Relaxed structures: P63/mmc Ti2GaN(0001) on Pm-3m LaMg(100)

12 cells of Ti2GaN(0001) on 6 of LaMg(100), with [11-20] along [012]; the film is strained by +4.1% and −2.8% in the plane and −0.3% along its normal. The learned potential PET-MAD placed the film on the substrate, for up to three pairs of terminations. DFT then relaxed up to 6 Å on each side of the interface, with the rest of the substrate held and the rest of the film rigid, and the same atoms of each slab alone.

The interface (24 Ga, 18 La, 18 Mg, 24 N and 48 Ti atoms), relaxed in r2SCAN+rVV10:
132
Lattice="3.9634 7.9269 0 -7.9269 7.9269 0 0 0 35.84" pbc="T T F"
La -0.004 3.962 6.712
La -3.967 7.925 6.712
La -0.004 7.925 6.712
La 3.96 7.925 6.712
La -3.967 11.889 6.712
La -0.004 11.889 6.712
Mg -1.983 5.944 8.556
Mg 1.98 5.944 8.556
Mg -5.947 9.908 8.556
Mg -1.983 9.908 8.556
Mg 1.98 9.908 8.556
Mg -1.983 13.871 8.556
La -0.005 3.964 10.524
La -3.968 7.928 10.524
La -0.005 7.928 10.524
La 3.959 7.928 10.524
La -3.968 11.891 10.524
La -0.005 11.891 10.524
Mg -1.967 6.107 12.542
Mg 2.044 6.057 12.634
Mg -6.026 6.382 12.581
Mg -1.843 9.405 12.568
Mg -6.051 9.828 12.586
Mg 1.996 9.707 12.654
La -0.202 11.889 13.653
La -3.659 11.782 13.785
La -0.079 4.082 14.614
La -3.942 8.018 14.765
La 0.048 0.237 14.947
La 0.004 7.478 15.011
Mg 2.644 5.47 15.908
Mg -1.644 10.197 15.895
Mg 1.502 10.226 15.876
Mg -5.621 10.428 15.909
Mg -1.956 13.477 15.891
Mg -2.697 5.421 15.958
Ti 0.275 3.814 18.125
Ti -1.053 1.145 18.204
Ti -4.365 6.46 18.22
Ti -1.383 6.471 18.229
Ti 1.558 6.484 18.24
Ti -6.029 9.047 18.24
Ti -3.052 9.085 18.216
Ti -0.075 9.099 18.23
Ti -4.669 11.734 18.21
Ti -1.717 11.759 18.246
Ti -3.387 14.389 18.215
Ti -2.721 3.808 18.261
N 0.379 2.058 19.31
N -1.261 4.693 19.317
N 1.706 4.688 19.309
N -2.922 7.338 19.345
N 3.014 7.336 19.35
N -4.582 9.973 19.336
N -3.251 12.626 19.346
N -4.246 4.702 19.357
N -5.899 7.32 19.353
N 0.043 7.345 19.366
N -1.609 9.98 19.359
N 1.377 9.976 19.355
Ti -1.135 2.941 20.468
Ti -2.798 5.581 20.491
Ti 0.173 5.564 20.474
Ti -7.436 8.224 20.49
Ti -4.455 8.222 20.49
Ti -1.484 8.224 20.493
Ti 1.489 8.229 20.494
Ti -6.112 10.867 20.468
Ti -3.139 10.857 20.49
Ti -0.162 10.86 20.5
Ti -4.79 13.5 20.484
Ti -1.815 13.507 20.497
Ga -1.005 1.196 22.63
Ga -2.656 3.839 22.63
Ga 0.317 3.839 22.63
Ga -4.308 6.481 22.63
Ga -1.335 6.481 22.63
Ga 1.638 6.481 22.63
Ga -5.959 9.123 22.63
Ga -2.986 9.123 22.63
Ga -0.014 9.123 22.63
Ga -4.638 11.766 22.63
Ga -1.665 11.766 22.63
Ga -3.317 14.408 22.63
Ti -1.129 2.95 24.759
Ti -2.781 5.592 24.759
Ti 0.192 5.592 24.759
Ti -7.405 8.235 24.759
Ti -4.432 8.235 24.759
Ti -1.46 8.234 24.759
Ti 1.513 8.234 24.759
Ti -6.084 10.877 24.759
Ti -3.111 10.877 24.759
Ti -0.138 10.877 24.759
Ti -4.762 13.519 24.759
Ti -1.79 13.519 24.759
N 0.408 2.067 25.907
N -4.216 4.71 25.907
N -1.244 4.71 25.907
N 1.729 4.709 25.907
N -5.868 7.352 25.907
N -2.895 7.352 25.907
N 0.078 7.352 25.907
N 3.05 7.352 25.907
N -4.546 9.994 25.907
N -1.574 9.994 25.907
N 1.399 9.994 25.907
N -3.225 12.636 25.907
Ti -1.028 1.182 27.051
Ti -2.679 3.824 27.051
Ti 0.294 3.824 27.051
Ti -4.33 6.467 27.051
Ti -1.358 6.467 27.051
Ti 1.615 6.467 27.051
Ti -5.982 9.109 27.051
Ti -3.009 9.109 27.051
Ti -0.037 9.109 27.051
Ti -4.661 11.751 27.051
Ti -1.688 11.751 27.051
Ti -3.339 14.393 27.051
Ga -1.148 2.938 29.203
Ga -2.8 5.581 29.203
Ga 0.173 5.581 29.203
Ga -7.423 8.223 29.203
Ga -4.451 8.223 29.203
Ga -1.478 8.223 29.203
Ga 1.494 8.223 29.203
Ga -6.102 10.865 29.203
Ga -3.13 10.865 29.203
Ga -0.157 10.865 29.203
Ga -4.781 13.508 29.203
Ga -1.809 13.508 29.203

The strained slab of P63/mmc Ti2GaN(0001) alone (24 Ga, 24 N and 48 Ti atoms), relaxed in r2SCAN+rVV10:
96
Lattice="3.9634 7.9269 0 -7.9269 7.9269 0 0 0 24" pbc="T T F"
Ti -1.029 1.131 6.503
Ti -2.68 3.773 6.503
Ti 0.292 3.773 6.503
Ti -4.332 6.416 6.503
Ti -1.359 6.416 6.503
Ti 1.614 6.415 6.503
Ti -5.983 9.058 6.503
Ti -3.01 9.058 6.503
Ti -0.038 9.058 6.503
Ti -4.662 11.7 6.503
Ti -1.689 11.7 6.503
Ti -3.341 14.343 6.503
N 0.411 2.016 7.621
N -4.213 4.659 7.621
N -1.24 4.658 7.621
N 1.733 4.658 7.621
N -5.864 7.301 7.622
N -2.892 7.301 7.622
N 0.081 7.301 7.621
N 3.054 7.301 7.621
N -4.543 9.943 7.621
N -1.57 9.943 7.621
N 1.402 9.943 7.621
N -3.222 12.585 7.621
Ti -1.123 2.901 8.764
Ti -2.775 5.543 8.764
Ti 0.198 5.543 8.764
Ti -7.399 8.186 8.764
Ti -4.426 8.186 8.764
Ti -1.454 8.185 8.764
Ti 1.519 8.185 8.764
Ti -6.078 10.828 8.764
Ti -3.105 10.828 8.764
Ti -0.132 10.828 8.764
Ti -4.756 13.47 8.764
Ti -1.784 13.47 8.764
Ga -0.989 1.155 10.912
Ga -2.641 3.797 10.912
Ga 0.332 3.797 10.912
Ga -4.292 6.439 10.912
Ga -1.319 6.439 10.912
Ga 1.653 6.439 10.912
Ga -5.943 9.081 10.912
Ga -2.971 9.081 10.912
Ga 0.002 9.081 10.912
Ga -4.622 11.724 10.912
Ga -1.65 11.724 10.912
Ga -3.301 14.366 10.912
Ti -1.114 2.908 13.041
Ti -2.765 5.55 13.041
Ti 0.207 5.55 13.041
Ti -7.389 8.193 13.041
Ti -4.417 8.192 13.041
Ti -1.444 8.192 13.041
Ti 1.529 8.193 13.041
Ti -6.068 10.835 13.041
Ti -3.096 10.835 13.041
Ti -0.123 10.835 13.041
Ti -4.747 13.477 13.041
Ti -1.774 13.477 13.041
N 0.423 2.025 14.189
N -4.201 4.668 14.189
N -1.228 4.668 14.189
N 1.745 4.667 14.189
N -5.852 7.31 14.189
N -2.88 7.31 14.189
N 0.093 7.31 14.189
N 3.066 7.31 14.189
N -4.531 9.952 14.189
N -1.558 9.952 14.189
N 1.414 9.952 14.189
N -3.21 12.594 14.189
Ti -1.012 1.14 15.332
Ti -2.663 3.782 15.332
Ti 0.309 3.782 15.332
Ti -4.315 6.425 15.332
Ti -1.342 6.425 15.332
Ti 1.63 6.425 15.332
Ti -5.966 9.067 15.332
Ti -2.994 9.067 15.332
Ti -0.021 9.067 15.332
Ti -4.645 11.709 15.332
Ti -1.673 11.709 15.332
Ti -3.324 14.351 15.332
Ga -1.133 2.897 17.485
Ga -2.784 5.539 17.485
Ga 0.189 5.539 17.485
Ga -7.408 8.181 17.485
Ga -4.435 8.181 17.485
Ga -1.463 8.181 17.485
Ga 1.51 8.181 17.485
Ga -6.087 10.823 17.485
Ga -3.114 10.823 17.485
Ga -0.142 10.823 17.485
Ga -4.766 13.466 17.485
Ga -1.793 13.466 17.485

The interface (24 Ga, 18 La, 18 Mg, 24 N and 48 Ti atoms), relaxed in r2SCAN+rVV10:
132
Lattice="3.9634 7.9269 0 -7.9269 7.9269 0 0 0 38.4" pbc="T T F"
Mg -1.979 5.938 7.389
Mg 1.984 5.938 7.389
Mg -5.943 9.901 7.389
Mg -1.979 9.901 7.389
Mg 1.984 9.901 7.389
Mg -1.979 13.865 7.389
La 0 3.959 9.364
La -3.963 7.923 9.364
La 0 7.923 9.364
La -3.963 11.886 9.364
La 0 11.886 9.364
La -3.963 15.85 9.364
Mg -1.979 1.979 11.348
Mg -5.943 5.942 11.348
Mg -1.979 5.942 11.348
Mg 1.984 5.942 11.348
Mg -5.943 9.906 11.348
Mg -1.979 9.906 11.348
La 0.006 3.981 13.343
La -3.96 7.911 13.281
La -0.002 7.913 13.284
La -3.958 11.864 13.344
La -3.966 15.838 13.264
La -3.964 3.971 13.368
Mg -5.975 9.848 15.141
Mg -5.969 5.99 15.186
Mg -1.978 5.971 15.175
Mg 2.008 5.986 15.175
Mg -1.968 9.856 15.152
Mg 2.001 9.859 15.166
La 0.015 3.939 17.189
La 0.009 7.873 17.232
La -3.96 7.956 17.205
La -3.991 11.913 17.175
La -0.008 11.854 17.199
La -3.949 15.818 17.299
Ti -1.853 2.931 20.017
Ti 1.123 2.937 20.045
Ti -3.496 5.572 20.009
Ti -0.534 5.572 20.012
Ti 2.442 5.574 19.962
Ti -2.184 8.224 20.035
Ti -2.51 13.501 19.964
Ti -0.2 0.296 20.112
Ti -5.148 8.219 20.074
Ti 0.789 8.225 20.088
Ti -3.836 10.868 20.085
Ti -0.868 10.859 20.066
N -3.386 3.815 21.19
N -0.413 3.813 21.19
N -5.032 6.455 21.153
N -2.064 6.459 21.152
N 0.907 6.456 21.163
N -6.683 9.11 21.197
N -3.709 9.095 21.212
N -0.748 9.1 21.199
N 2.226 9.116 21.187
N -5.367 11.754 21.176
N -2.397 11.757 21.178
N -4.044 14.372 21.164
Ti -0.295 2.067 22.327
Ti -1.944 4.702 22.305
Ti 1.035 4.708 22.3
Ti -6.563 7.331 22.315
Ti -3.592 7.334 22.32
Ti -0.631 7.337 22.322
Ti 2.347 7.332 22.317
Ti -5.249 9.987 22.331
Ti -2.273 9.987 22.329
Ti 0.698 9.991 22.326
Ti -3.926 12.639 22.307
Ti -0.958 12.635 22.308
Ga -0.147 0.321 24.464
Ga -1.799 2.963 24.464
Ga 1.174 2.963 24.464
Ga -3.45 5.605 24.464
Ga -0.478 5.605 24.464
Ga 2.495 5.605 24.464
Ga -5.102 8.248 24.464
Ga -2.129 8.248 24.464
Ga 0.844 8.248 24.464
Ga -3.78 10.89 24.464
Ga -0.808 10.89 24.464
Ga -2.459 13.532 24.464
Ti -0.272 2.074 26.593
Ti -1.923 4.716 26.593
Ti 1.049 4.716 26.593
Ti -6.548 7.359 26.593
Ti -3.575 7.359 26.593
Ti -0.602 7.359 26.593
Ti 2.37 7.359 26.593
Ti -5.226 10.001 26.593
Ti -2.254 10.001 26.593
Ti 0.719 10.001 26.593
Ti -3.905 12.643 26.593
Ti -0.933 12.643 26.593
N -3.359 3.834 27.741
N -0.386 3.834 27.741
N -5.01 6.476 27.741
N -2.038 6.476 27.741
N 0.935 6.476 27.741
N -6.662 9.118 27.741
N -3.689 9.118 27.741
N -0.717 9.118 27.741
N 2.256 9.118 27.741
N -5.341 11.761 27.741
N -2.368 11.761 27.741
N -4.019 14.403 27.741
Ti -0.17 0.306 28.885
Ti -1.822 2.948 28.885
Ti 1.151 2.948 28.885
Ti -3.473 5.591 28.885
Ti -0.501 5.591 28.885
Ti 2.472 5.591 28.885
Ti -5.125 8.233 28.885
Ti -2.152 8.233 28.885
Ti 0.821 8.233 28.885
Ti -3.803 10.875 28.885
Ti -0.831 10.875 28.885
Ti -2.482 13.518 28.885
Ga -0.291 2.063 31.037
Ga -1.942 4.705 31.037
Ga 1.03 4.705 31.037
Ga -6.566 7.347 31.037
Ga -3.594 7.347 31.037
Ga -0.621 7.347 31.037
Ga 2.352 7.347 31.037
Ga -5.245 9.99 31.037
Ga -2.272 9.99 31.037
Ga 0.7 9.99 31.037
Ga -3.924 12.632 31.037
Ga -0.951 12.632 31.037

The interface (24 Ga, 18 La, 18 Mg, 24 N and 48 Ti atoms), relaxed in r2SCAN+rVV10:
132
Lattice="3.9634 7.9269 0 -7.9269 7.9269 0 0 0 38.4" pbc="T T F"
Mg -1.979 5.938 7.453
Mg 1.984 5.938 7.453
Mg -5.943 9.901 7.453
Mg -1.979 9.901 7.453
Mg 1.984 9.901 7.453
Mg -1.979 13.865 7.453
La 0 3.959 9.427
La -3.963 7.923 9.427
La 0 7.923 9.427
La -3.963 11.886 9.427
La 0 11.886 9.427
La -3.963 15.85 9.427
Mg -1.979 1.979 11.411
Mg -5.943 5.942 11.411
Mg -1.979 5.942 11.411
Mg 1.984 5.942 11.411
Mg -5.943 9.906 11.411
Mg -1.979 9.906 11.411
La -3.934 3.962 13.362
La 0.001 3.97 13.37
La -3.965 7.928 13.409
La 0.014 7.923 13.375
La -3.981 11.929 13.369
La -3.959 15.847 13.39
Mg -1.967 2 15.303
Mg -1.971 5.944 15.292
Mg 1.962 5.964 15.334
Mg -5.951 9.93 15.283
Mg -1.977 10.006 15.269
Mg -1.948 13.817 15.32
La -0.016 4.011 17.425
La -7.847 7.873 17.369
La -0.102 8.056 17.413
La -3.863 4.069 17.514
La -4.015 11.818 17.464
La -3.905 7.996 17.558
Ga -1.953 2.384 19.683
Ga 2.214 5.536 19.677
Ga -2.538 13.413 19.733
Ga -1.36 10.511 19.771
Ga 1.288 2.659 19.851
Ga -0.733 5.639 19.861
Ga -3.637 5.735 19.934
Ga -5.597 8.013 20.047
Ga -2.108 7.982 20.049
Ga -3.984 10.213 20.044
Ga 0.815 7.882 20.15
Ga 3.575 7.892 20.191
Ti -2.155 4.443 21.976
Ti 0.815 4.442 22.022
Ti 0.473 9.717 22.045
Ti -4.145 12.33 21.979
Ti -1.156 12.364 21.997
Ti -0.493 1.788 22.083
Ti -3.814 7.125 22.12
Ti -6.777 7.045 22.195
Ti 2.152 7.037 22.215
Ti -0.821 7.075 22.186
Ti -5.466 9.693 22.186
Ti -2.47 9.699 22.175
N -0.631 3.559 23.185
N -5.231 6.167 23.248
N -2.284 6.179 23.244
N -5.581 11.483 23.221
N -2.602 11.487 23.203
N 0.371 11.485 23.17
N 0.694 6.162 23.286
N -6.915 8.825 23.293
N -3.925 8.843 23.304
N -0.936 8.839 23.285
N 2.019 8.842 23.253
N -4.252 14.07 23.279
Ti -2.071 2.681 24.349
Ti 0.893 2.677 24.383
Ti -3.715 5.289 24.368
Ti -0.752 5.279 24.383
Ti 2.229 5.276 24.395
Ti -5.363 7.937 24.425
Ti -2.39 7.943 24.42
Ti 0.585 7.96 24.418
Ti 3.548 7.955 24.427
Ti -4.042 10.618 24.395
Ti -1.055 10.613 24.373
Ti -2.724 13.205 24.382
Ga -0.565 1.758 26.53
Ga -2.216 4.4 26.53
Ga 0.756 4.4 26.53
Ga -6.84 7.042 26.53
Ga -3.868 7.042 26.53
Ga -0.895 7.042 26.53
Ga 2.077 7.042 26.53
Ga -5.519 9.685 26.53
Ga -2.547 9.685 26.53
Ga 0.426 9.685 26.53
Ga -4.198 12.327 26.53
Ga -1.226 12.327 26.53
Ti -2.095 2.649 28.664
Ti 0.878 2.649 28.664
Ti -3.746 5.291 28.664
Ti -0.773 5.291 28.664
Ti 2.199 5.291 28.664
Ti -5.397 7.933 28.664
Ti -2.425 7.933 28.664
Ti 0.548 7.933 28.664
Ti 3.52 7.933 28.664
Ti -4.076 10.575 28.664
Ti -1.104 10.575 28.664
Ti -2.755 13.218 28.664
N -0.656 3.533 29.801
N -5.28 6.175 29.801
N -2.307 6.175 29.801
N 0.665 6.175 29.801
N -6.931 8.818 29.801
N -3.959 8.818 29.801
N -0.986 8.818 29.801
N 1.987 8.818 29.801
N -5.61 11.46 29.801
N -2.637 11.46 29.801
N 0.335 11.46 29.801
N -4.289 14.102 29.801
Ti -0.546 1.767 30.928
Ti -2.198 4.41 30.928
Ti 0.775 4.41 30.928
Ti -6.822 7.052 30.928
Ti -3.849 7.052 30.928
Ti -0.876 7.052 30.928
Ti 2.096 7.052 30.928
Ti -5.5 9.694 30.928
Ti -2.528 9.694 30.928
Ti 0.445 9.694 30.928
Ti -4.179 12.336 30.928
Ti -1.207 12.336 30.928

The strained slab of P63/mmc Ti2GaN(0001) alone (24 Ga, 24 N and 48 Ti atoms), relaxed in r2SCAN+rVV10:
96
Lattice="3.9634 7.9269 0 -7.9269 7.9269 0 0 0 24" pbc="T T F"
Ga -1.969 2.719 6.497
Ga 1.003 2.719 6.497
Ga -3.621 5.361 6.497
Ga -0.648 5.361 6.497
Ga 2.324 5.361 6.497
Ga -5.272 8.004 6.497
Ga -2.3 8.004 6.497
Ga 0.673 8.004 6.497
Ga 3.646 8.004 6.497
Ga -3.951 10.646 6.497
Ga -0.978 10.646 6.497
Ga -2.63 13.288 6.497
Ti -0.456 1.822 8.644
Ti -2.107 4.464 8.644
Ti 0.865 4.464 8.644
Ti -6.731 7.106 8.644
Ti -3.759 7.106 8.644
Ti -0.786 7.106 8.644
Ti 2.187 7.106 8.644
Ti -5.41 9.749 8.644
Ti -2.438 9.749 8.644
Ti 0.535 9.749 8.644
Ti -4.089 12.391 8.644
Ti -1.116 12.391 8.644
N -3.55 3.579 9.813
N -0.577 3.579 9.813
N -5.201 6.221 9.813
N -2.229 6.221 9.813
N 0.744 6.221 9.813
N -6.853 8.863 9.813
N -3.88 8.863 9.813
N -0.908 8.863 9.813
N 2.065 8.863 9.813
N -5.532 11.506 9.813
N -2.559 11.506 9.813
N -4.211 14.148 9.813
Ti -2.017 2.692 10.955
Ti 0.955 2.692 10.955
Ti -3.669 5.335 10.955
Ti -0.696 5.335 10.955
Ti 2.276 5.335 10.955
Ti -5.32 7.977 10.955
Ti -2.348 7.977 10.955
Ti 0.625 7.977 10.955
Ti 3.597 7.977 10.955
Ti -3.999 10.619 10.955
Ti -1.027 10.619 10.955
Ti -2.678 13.262 10.955
Ga -0.518 1.793 13.087
Ga -2.17 4.435 13.087
Ga 0.803 4.435 13.087
Ga -6.794 7.078 13.087
Ga -3.821 7.078 13.087
Ga -0.849 7.078 13.087
Ga 2.124 7.078 13.087
Ga -5.473 9.72 13.087
Ga -2.5 9.72 13.087
Ga 0.472 9.72 13.087
Ga -4.152 12.362 13.087
Ga -1.179 12.362 13.087
Ti -2.048 2.684 15.221
Ti 0.925 2.684 15.221
Ti -3.699 5.326 15.221
Ti -0.727 5.326 15.221
Ti 2.246 5.326 15.221
Ti -5.351 7.968 15.221
Ti -2.378 7.968 15.221
Ti 0.594 7.968 15.221
Ti 3.567 7.968 15.221
Ti -4.03 10.611 15.221
Ti -1.057 10.611 15.221
Ti -2.709 13.253 15.221
N -0.609 3.568 16.358
N -5.233 6.211 16.358
N -2.261 6.211 16.358
N 0.712 6.211 16.358
N -6.885 8.853 16.358
N -3.912 8.853 16.358
N -0.939 8.853 16.358
N 2.033 8.853 16.358
N -5.563 11.495 16.358
N -2.591 11.495 16.358
N 0.382 11.495 16.358
N -4.242 14.137 16.358
Ti -0.5 1.802 17.485
Ti -2.151 4.445 17.485
Ti 0.822 4.445 17.485
Ti -6.775 7.087 17.485
Ti -3.802 7.087 17.485
Ti -0.83 7.087 17.485
Ti 2.143 7.087 17.485
Ti -5.454 9.729 17.485
Ti -2.481 9.729 17.485
Ti 0.491 9.729 17.485
Ti -4.133 12.372 17.485
Ti -1.16 12.372 17.485
